Relaxed structures: P6/mmm TaB2(10-11) on P63mc CdSe(10-10)

9 cells of TaB2(10-11) on 4 of CdSe(10-10), with [10-1-2] along [1-210]; the film is strained by +1.8% and +1.7% in the plane and −0.4% along its normal. The learned potential PET-MAD placed the film on the substrate, for up to three pairs of terminations. DFT then relaxed up to 6 Å on each side of the interface, with the rest of the substrate held and the rest of the film rigid, and the same atoms of each slab alone.

The interface (108 B, 48 Cd, 48 Se and 54 Ta atoms), relaxed in r2SCAN+rVV10:
258
Lattice="-8.6569 0 0 -4.3285 -14.0974 0 0 0 48" pbc="T T F"
Se -10.822 -9.943 7.293
Se -6.494 -9.943 7.293
Se -6.494 -2.895 7.293
Se -2.165 -2.895 7.293
Cd -10.818 -7.562 8.13
Cd -6.49 -7.562 8.13
Cd -6.49 -0.513 8.13
Cd -2.161 -0.513 8.13
Cd -8.657 -10.574 8.642
Cd -4.328 -10.574 8.642
Cd -8.657 -3.525 8.642
Cd -4.328 -3.525 8.642
Se -8.656 -13.293 8.761
Se -4.327 -13.293 8.761
Se -8.656 -6.244 8.761
Se -4.327 -6.244 8.761
Se -8.658 -9.744 11.195
Se -4.329 -9.744 11.195
Se -8.658 -2.695 11.195
Se -4.329 -2.695 11.195
Cd -8.656 -7.094 11.281
Cd -4.328 -7.094 11.281
Cd -8.656 -0.046 11.281
Cd -4.328 -0.046 11.281
Se -10.821 -13.227 12.473
Se -6.493 -13.227 12.473
Cd -10.821 -10.575 12.473
Cd -6.493 -10.575 12.473
Se -6.493 -6.179 12.473
Se -2.164 -6.179 12.473
Cd -6.493 -3.526 12.473
Cd -2.164 -3.526 12.473
Se -10.821 -9.703 14.972
Se -6.493 -9.703 14.972
Cd -6.493 -7.05 14.972
Cd -2.164 -7.05 14.972
Se -6.493 -2.654 14.972
Se -2.164 -2.654 14.972
Cd -6.493 -0.002 14.972
Cd -2.164 -0.002 14.972
Se -8.657 -13.227 16.222
Se -4.329 -13.227 16.222
Cd -8.657 -10.575 16.222
Cd -4.329 -10.575 16.222
Se -8.657 -6.179 16.222
Se -4.329 -6.179 16.222
Cd -8.657 -3.526 16.222
Cd -4.329 -3.526 16.222
Se -8.657 -9.703 18.721
Se -4.329 -9.703 18.721
Cd -8.657 -7.05 18.721
Cd -4.329 -7.05 18.721
Se -8.657 -2.654 18.721
Se -4.329 -2.654 18.721
Cd -4.329 -0.002 18.721
Cd 0 -0.002 18.721
Se -10.821 -13.227 19.97
Se -6.493 -13.227 19.97
Cd -10.821 -10.575 19.97
Cd -6.493 -10.575 19.97
Se -6.493 -6.179 19.97
Se -2.164 -6.179 19.97
Cd -6.493 -3.526 19.97
Cd -2.164 -3.526 19.97
Se -10.821 -9.703 22.469
Se -6.493 -9.703 22.469
Cd -6.493 -7.05 22.469
Cd -2.164 -7.05 22.469
Se -6.493 -2.654 22.469
Se -2.164 -2.654 22.469
Cd -6.493 -0.002 22.469
Cd -2.164 -0.002 22.469
Cd -4.327 -3.59 23.646
Se -4.348 -13.201 23.698
Cd -8.668 -10.591 23.696
Cd -4.335 -10.546 23.696
Se -8.685 -6.225 23.743
Se -4.34 -6.214 23.742
Cd -8.674 -3.589 23.664
Se -8.65 -13.25 23.767
Se -8.305 -9.655 26.13
Se -4.06 -9.662 26.147
Se -8.364 -2.728 26.126
Se -3.992 -2.718 26.141
Cd -8.415 -0.126 26.098
Cd -4.705 -0.237 26.157
Cd -8.876 -7.003 26.293
Cd -4.482 -7.038 26.29
Se -6.683 -6.147 27.389
Se -10.853 -13.083 27.467
Cd -10.445 -10.175 27.52
Cd -6.121 -3.545 27.502
Cd -6.148 -10.24 27.647
Se -2.373 -6.177 27.691
Cd -1.813 -3.054 27.651
Se -6.147 -13.775 28.053
B -4.862 -13.8 29.708
B -4.922 -10.669 29.781
B -9.28 -9.131 29.752
B -4.953 -4.401 29.807
B -9.238 -2.85 29.768
B -4.949 -1.285 29.802
B -9.253 -12.238 29.86
B -4.957 -7.549 29.85
B -9.238 -5.988 29.895
Ta -11.114 -13.787 30.136
Ta -6.821 -6.011 30.146
Ta -6.856 -12.249 30.205
Ta -11.138 -10.661 30.241
B -8.664 -10.679 30.229
Ta -6.826 -9.105 30.235
B -4.333 -9.097 30.195
B -8.665 -7.57 30.155
Ta -2.489 -7.498 30.163
Ta -2.495 -4.48 30.166
B -8.647 -4.42 30.195
Ta -6.793 -2.843 30.219
B -4.332 -2.842 30.219
B -8.635 -1.288 30.244
Ta -2.526 -1.267 30.183
B -8.687 -13.816 30.29
B -4.313 -12.221 30.276
B -4.382 -5.975 30.283
B -7.542 -13.815 31.823
B -11.875 -12.257 31.808
B -7.552 -10.663 31.841
B -3.21 -9.104 31.821
B -7.547 -7.535 31.828
B -3.216 -5.986 31.826
B -7.537 -4.42 31.816
B -3.215 -2.866 31.803
B -7.551 -1.26 31.798
Ta -5.065 -13.811 32.161
Ta -9.404 -12.248 32.222
Ta -5.087 -10.688 32.185
Ta -9.414 -9.095 32.187
Ta -5.082 -7.535 32.22
Ta -9.395 -5.975 32.226
Ta -5.078 -4.425 32.2
Ta -9.427 -2.847 32.152
Ta -5.08 -1.27 32.203
B -11.282 -13.811 32.511
B -6.958 -12.242 32.515
B -11.277 -10.672 32.509
B -6.951 -9.106 32.51
B -2.625 -7.543 32.506
B -6.963 -5.978 32.515
B -2.623 -4.418 32.5
B -6.943 -2.848 32.487
B -2.623 -1.286 32.5
B -10.122 -13.81 33.89
B -5.784 -12.244 33.879
B -10.119 -10.671 33.891
B -5.789 -9.111 33.895
B -10.115 -7.549 33.892
B -5.792 -5.972 33.893
B -1.455 -4.407 33.887
B -5.792 -2.845 33.885
B -1.451 -1.277 33.871
Ta -7.663 -13.815 34.235
Ta -11.993 -12.242 34.239
Ta -3.321 -5.979 34.238
Ta -7.661 -4.398 34.247
Ta -7.664 -1.284 34.238
Ta -7.665 -10.667 34.258
Ta -3.339 -9.119 34.252
Ta -7.658 -7.55 34.251
Ta -3.338 -2.851 34.253
B -5.209 -13.809 34.581
B -9.537 -12.242 34.581
B -5.209 -10.676 34.581
B -9.537 -9.11 34.581
B -5.209 -7.543 34.581
B -9.537 -5.977 34.581
B -5.209 -4.41 34.581
B -0.88 -2.844 34.581
B -5.209 -1.278 34.581
B -12.728 -13.809 35.96
B -8.4 -12.242 35.96
B -4.072 -10.676 35.96
B -8.4 -9.11 35.96
B -4.072 -7.543 35.96
B -8.4 -5.977 35.96
B -4.071 -4.41 35.96
B -8.4 -2.844 35.96
B -4.072 -1.278 35.96
Ta -10.284 -13.81 36.304
Ta -5.956 -12.243 36.304
Ta -10.284 -10.677 36.304
Ta -5.956 -9.111 36.304
Ta -10.284 -7.544 36.304
Ta -5.956 -5.978 36.304
Ta -1.627 -4.411 36.304
Ta -5.956 -2.845 36.304
Ta -1.627 -1.279 36.304
B -7.834 -13.809 36.646
B -12.162 -12.242 36.646
B -7.834 -10.676 36.646
B -3.505 -9.109 36.646
B -7.834 -7.543 36.646
B -3.506 -5.977 36.646
B -7.834 -4.41 36.646
B -3.506 -2.844 36.646
B -7.834 -1.278 36.646
B -6.669 -13.808 38.029
B -10.998 -12.242 38.029
B -6.669 -10.675 38.029
B -10.998 -9.109 38.029
B -6.669 -7.543 38.029
B -2.341 -5.976 38.029
B -6.669 -4.41 38.029
B -2.341 -2.844 38.029
B -6.669 -1.277 38.029
Ta -12.875 -13.81 38.35
Ta -8.546 -12.244 38.35
Ta -4.218 -10.677 38.35
Ta -8.546 -9.111 38.35
Ta -4.218 -7.544 38.35
Ta -8.546 -5.978 38.35
Ta -4.218 -4.412 38.35
Ta -8.546 -2.845 38.35
Ta -4.218 -1.279 38.35
B -10.398 -13.807 38.707
B -6.07 -12.241 38.707
B -10.398 -10.675 38.707
B -6.07 -9.108 38.707
B -10.398 -7.542 38.707
B -6.07 -5.976 38.707
B -1.741 -4.409 38.707
B -6.07 -2.843 38.707
B -1.741 -1.276 38.707
Ta -6.799 -13.808 40.333
Ta -11.128 -12.242 40.333
Ta -6.799 -10.675 40.333
Ta -11.128 -9.109 40.333
Ta -6.799 -7.543 40.333
Ta -2.471 -5.976 40.333
Ta -6.799 -4.41 40.333
Ta -2.471 -2.844 40.333
Ta -6.799 -1.277 40.333
B -9.268 -13.808 40.424
B -4.939 -12.242 40.424
B -9.268 -10.675 40.424
B -4.939 -9.109 40.424
B -9.268 -7.543 40.424
B -4.939 -5.976 40.424
B -9.268 -4.41 40.424
B -4.939 -2.844 40.424
B -0.611 -1.277 40.424
B -4.284 -13.808 40.728
B -8.612 -12.242 40.728
B -4.284 -10.675 40.728
B -8.612 -9.109 40.728
B -4.284 -7.543 40.728
B -8.612 -5.976 40.728
B -4.284 -4.41 40.728
B -8.612 -2.843 40.728
B -4.284 -1.277 40.728

The strained slab of P6/mmm TaB2(10-11) alone (108 B and 54 Ta atoms), relaxed in r2SCAN+rVV10:
162
Lattice="-8.6569 0 0 -4.3285 -14.0974 0 0 0 24" pbc="T T F"
B -5.027 -13.818 6.532
B -9.355 -12.252 6.532
B -5.027 -10.685 6.532
B -9.355 -9.119 6.532
B -5.027 -7.552 6.532
B -9.355 -5.986 6.532
B -5.027 -4.42 6.532
B -9.355 -2.853 6.532
B -5.027 -1.287 6.532
B -8.718 -13.819 6.835
B -4.39 -12.252 6.834
B -8.718 -10.686 6.835
B -4.39 -9.119 6.835
B -8.718 -7.553 6.835
B -4.39 -5.987 6.834
B -8.718 -4.42 6.835
B -4.39 -2.854 6.835
B -8.718 -1.288 6.834
Ta -11.197 -13.819 6.945
Ta -6.868 -12.253 6.945
Ta -11.197 -10.687 6.945
Ta -6.868 -9.12 6.945
Ta -2.54 -7.554 6.945
Ta -6.868 -5.987 6.945
Ta -2.54 -4.421 6.945
Ta -6.868 -2.855 6.945
Ta -2.54 -1.288 6.945
B -7.595 -13.818 8.558
B -11.923 -12.252 8.558
B -7.595 -10.686 8.558
B -3.266 -9.119 8.558
B -7.594 -7.553 8.558
B -3.266 -5.987 8.558
B -7.594 -4.42 8.558
B -3.266 -2.854 8.558
B -7.595 -1.288 8.558
Ta -5.121 -13.818 8.932
Ta -9.45 -12.252 8.932
Ta -5.121 -10.685 8.932
Ta -9.45 -9.119 8.932
Ta -5.121 -7.553 8.932
Ta -9.449 -5.986 8.932
Ta -5.121 -4.42 8.932
Ta -9.45 -2.853 8.932
Ta -5.121 -1.287 8.932
B -11.318 -13.818 9.237
B -6.989 -12.252 9.237
B -11.318 -10.685 9.237
B -6.989 -9.119 9.237
B -2.661 -7.552 9.237
B -6.989 -5.986 9.237
B -2.661 -4.42 9.237
B -6.989 -2.853 9.237
B -2.661 -1.287 9.237
B -10.148 -13.818 10.616
B -5.819 -12.251 10.616
B -10.148 -10.685 10.616
B -5.819 -9.119 10.616
B -10.148 -7.552 10.616
B -5.819 -5.986 10.616
B -1.491 -4.42 10.616
B -5.819 -2.853 10.616
B -1.491 -1.287 10.616
Ta -7.688 -13.818 10.972
Ta -12.016 -12.252 10.972
Ta -7.688 -10.686 10.972
Ta -3.359 -9.119 10.972
Ta -7.688 -7.553 10.972
Ta -3.359 -5.987 10.972
Ta -7.687 -4.42 10.972
Ta -3.359 -2.854 10.972
Ta -7.688 -1.287 10.972
B -5.241 -13.818 11.313
B -9.569 -12.252 11.313
B -5.241 -10.685 11.313
B -9.569 -9.119 11.313
B -5.241 -7.553 11.313
B -9.569 -5.986 11.313
B -5.241 -4.42 11.313
B -0.912 -2.854 11.313
B -5.241 -1.287 11.313
B -12.761 -13.818 12.691
B -8.432 -12.252 12.691
B -4.104 -10.685 12.691
B -8.432 -9.119 12.691
B -4.104 -7.553 12.691
B -8.432 -5.986 12.691
B -4.104 -4.42 12.691
B -8.432 -2.854 12.691
B -4.104 -1.287 12.691
Ta -10.316 -13.819 13.035
Ta -5.988 -12.253 13.035
Ta -10.316 -10.686 13.035
Ta -5.988 -9.12 13.035
Ta -10.316 -7.554 13.035
Ta -5.988 -5.987 13.035
Ta -1.659 -4.421 13.035
Ta -5.988 -2.854 13.035
Ta -1.659 -1.288 13.035
B -7.866 -13.818 13.378
B -12.195 -12.252 13.378
B -7.866 -10.685 13.378
B -3.538 -9.119 13.378
B -7.866 -7.552 13.378
B -3.538 -5.986 13.378
B -7.866 -4.42 13.378
B -3.538 -2.853 13.378
B -7.866 -1.287 13.378
B -6.702 -13.818 14.761
B -11.03 -12.251 14.761
B -6.701 -10.685 14.761
B -11.03 -9.118 14.761
B -6.702 -7.552 14.761
B -2.373 -5.986 14.761
B -6.702 -4.419 14.761
B -2.373 -2.853 14.761
B -6.701 -1.287 14.761
Ta -4.25 -13.819 15.081
Ta -8.579 -12.253 15.081
Ta -4.25 -10.687 15.081
Ta -8.579 -9.12 15.081
Ta -4.25 -7.554 15.081
Ta -8.579 -5.987 15.081
Ta -4.25 -4.421 15.081
Ta -8.579 -2.855 15.081
Ta -4.25 -1.288 15.081
B -10.43 -13.817 15.439
B -6.102 -12.251 15.439
B -10.43 -10.684 15.439
B -6.102 -9.118 15.439
B -10.43 -7.551 15.439
B -6.102 -5.985 15.439
B -1.773 -4.419 15.439
B -6.102 -2.852 15.439
B -1.773 -1.286 15.439
Ta -6.831 -13.818 17.064
Ta -11.16 -12.251 17.064
Ta -6.831 -10.685 17.064
Ta -11.16 -9.118 17.064
Ta -6.831 -7.552 17.064
Ta -2.503 -5.986 17.064
Ta -6.831 -4.419 17.064
Ta -2.503 -2.853 17.064
Ta -6.831 -1.287 17.064
B -9.3 -13.818 17.155
B -4.972 -12.251 17.155
B -9.3 -10.685 17.155
B -4.972 -9.118 17.155
B -9.3 -7.552 17.155
B -4.972 -5.986 17.155
B -9.3 -4.419 17.155
B -4.972 -2.853 17.155
B -0.643 -1.287 17.155
B -4.316 -13.818 17.459
B -8.645 -12.251 17.459
B -4.316 -10.685 17.459
B -8.645 -9.118 17.459
B -4.316 -7.552 17.459
B -8.645 -5.986 17.459
B -4.316 -4.419 17.459
B -8.645 -2.853 17.459
B -4.316 -1.287 17.459
